Relaxed crystal structures

KFe2Sb2 (Cmmm), relaxed in r2SCAN:
{"group": "Cmmm", "cell": {"a": 5.899, "b": 15.58, "c": 5.659}, "sites": [["K", "2a", 0, 0, 0], ["K", "2c", 0.5, 0, 0.5], ["Fe", "8m", 0.25, 0.25, 0.2289], ["Sb", "4i", 0, 0.3609, 0], ["Sb", "4j", 0, 0.149, 0.5]]}

FeCoSb (F-43m), relaxed in r2SCAN:
{"group": "F-43m", "cell": {"a": 5.776}, "sites": [["Fe", "4a", 0, 0, 0], ["Co", "4c", 0.25, 0.25, 0.25], ["Sb", "4b", 0.5, 0.5, 0.5]]}

MgFe3Ni4Sb4 (P-43m), relaxed in r2SCAN:
{"group": "P-43m", "cell": {"a": 5.877}, "sites": [["Mg", "1a", 0, 0, 0], ["Fe", "3c", 0, 0.5, 0.5], ["Ni", "4e", 0.2558, 0.2558, 0.2558], ["Sb", "1b", 0.5, 0.5, 0.5], ["Sb", "3d", 0.5, 0, 0]]}

Fe2SbTe (P-6m2), relaxed in r2SCAN:
{"group": "P-6m2", "cell": {"a": 4.151, "c": 5.191}, "sites": [["Fe", "2g", 0, 0, 0.2382], ["Sb", "1c", "1/3", "2/3", 0], ["Te", "1f", "2/3", "1/3", 0.5]]}

FeCuSb (R3m), relaxed in r2SCAN:
{"group": "R3m", "cell": {"a": 4.096, "c": 10.878}, "sites": [["Fe", "3a", 0, 0, 0], ["Cu", "3a", 0, 0, 0.244], ["Sb", "3a", 0, 0, 0.4834]]}

MgFe2Ni3Sb3 (Imm2), relaxed in r2SCAN:
{"group": "Imm2", "cell": {"a": 4.186, "b": 12.509, "c": 5.893}, "sites": [["Mg", "2a", 0, 0, 0], ["Fe", "4d", 0, 0.3335, 0.0052], ["Ni", "2b", 0, 0.5, 0.2346], ["Ni", "4d", 0, 0.1729, 0.2633], ["Sb", "2a", 0, 0, 0.4984], ["Sb", "4d", 0, 0.3348, 0.5085]]}

LiFe2Ni3Sb3 (Imm2), relaxed in r2SCAN:
{"group": "Imm2", "cell": {"a": 4.131, "b": 12.351, "c": 5.836}, "sites": [["Li", "2a", 0, 0, 0], ["Fe", "4d", 0, 0.3322, 0.005], ["Ni", "2b", 0, 0.5, 0.2312], ["Ni", "4d", 0, 0.1747, 0.2647], ["Sb", "2a", 0, 0, 0.4963], ["Sb", "4d", 0, 0.3404, 0.5077]]}

NaFe3Ni4Sb4 (P-43m), relaxed in r2SCAN:
{"group": "P-43m", "cell": {"a": 5.91}, "sites": [["Na", "1a", 0, 0, 0], ["Fe", "3c", 0, 0.5, 0.5], ["Ni", "4e", 0.2613, 0.2613, 0.2613], ["Sb", "1b", 0.5, 0.5, 0.5], ["Sb", "3d", 0.5, 0, 0]]}

MgFe2Ni3Sb3 (I-4m2), relaxed in r2SCAN:
{"group": "I-4m2", "cell": {"a": 4.175, "c": 17.622}, "sites": [["Mg", "2a", 0, 0, 0], ["Fe", "4e", 0, 0, 0.3337], ["Ni", "4f", 0, 0.5, 0.0904], ["Ni", "2d", 0, 0.5, 0.75], ["Sb", "2b", 0, 0, 0.5], ["Sb", "4e", 0, 0, 0.1702]]}

MgFe2Ni3Sb3 (P63mc), relaxed in r2SCAN:
{"group": "P6_3mc", "cell": {"a": 4.061, "c": 22.244}, "sites": [["Mg", "2a", 0, 0, 0], ["Fe", "2a", 0, 0, 0.1573], ["Fe", "2a", 0, 0, 0.3266], ["Ni", "2b", "1/3", "2/3", 0.1324], ["Ni", "2b", "1/3", "2/3", 0.3619], ["Ni", "2b", "1/3", "2/3", 0.7949], ["Sb", "2b", "1/3", "2/3", 0.2447], ["Sb", "2b", "1/3", "2/3", 0.5842], ["Sb", "2b", "1/3", "2/3", 0.9128]]}

MgFe2Ni3Sb3 (P3m1), relaxed in r2SCAN:
{"group": "P3m1", "cell": {"a": 4.173, "c": 10.175}, "sites": [["Mg", "1a", 0, 0, 0], ["Fe", "1c", "2/3", "1/3", 0.331], ["Fe", "1b", "1/3", "2/3", 0.664], ["Ni", "1a", 0, 0, 0.2587], ["Ni", "1c", "2/3", "1/3", 0.5772], ["Ni", "1b", "1/3", "2/3", 0.9049], ["Sb", "1a", 0, 0, 0.5033], ["Sb", "1c", "2/3", "1/3", 0.8253], ["Sb", "1b", "1/3", "2/3", 0.1701]]}
